Relaxed crystal structures

CsCuTe2 (Pmmm), relaxed in r2SCAN:
{"group": "Pmmm", "cell": {"a": 4.045, "b": 5.923, "c": 6.574}, "sites": [["Cs", "1a", 0, 0, 0], ["Cu", "1g", 0, 0.5, 0.5], ["Te", "2t", 0.5, 0.5, 0.2575]]}

TlCuTe2 (I-42d), relaxed in r2SCAN:
{"group": "I-42d", "cell": {"a": 6.307, "c": 12.653}, "sites": [["Cu", "4a", 0, 0, 0], ["Tl", "4b", 0, 0, 0.5], ["Te", "8d", 0.2036, 0.25, 0.125]]}

Cu2HgSnTe4 (I-4), relaxed in r2SCAN:
{"group": "I-4", "cell": {"a": 6.227, "c": 12.475}, "sites": [["Cu", "2a", 0, 0, 0], ["Sn", "2b", 0, 0, 0.5], ["Cu", "2c", 0, 0.5, 0.25], ["Hg", "2d", 0, 0.5, 0.75], ["Te", "8g", 0.2146, 0.2522, 0.1253]]}

TlCu2InTe4 (I-4), relaxed in r2SCAN:
{"group": "I-4", "cell": {"a": 6.268, "c": 12.586}, "sites": [["Cu", "2a", 0, 0, 0], ["In", "2b", 0, 0, 0.5], ["Cu", "2c", 0, 0.5, 0.25], ["Tl", "2d", 0, 0.5, 0.75], ["Te", "8g", 0.2097, 0.2559, 0.1225]]}

TlCu2GaTe4 (I-4), relaxed in r2SCAN:
{"group": "I-4", "cell": {"a": 6.159, "c": 12.378}, "sites": [["Cu", "2a", 0, 0, 0], ["Ga", "2b", 0, 0, 0.5], ["Cu", "2c", 0, 0.5, 0.25], ["Tl", "2d", 0, 0.5, 0.75], ["Te", "8g", 0.2222, 0.2676, 0.1179]]}
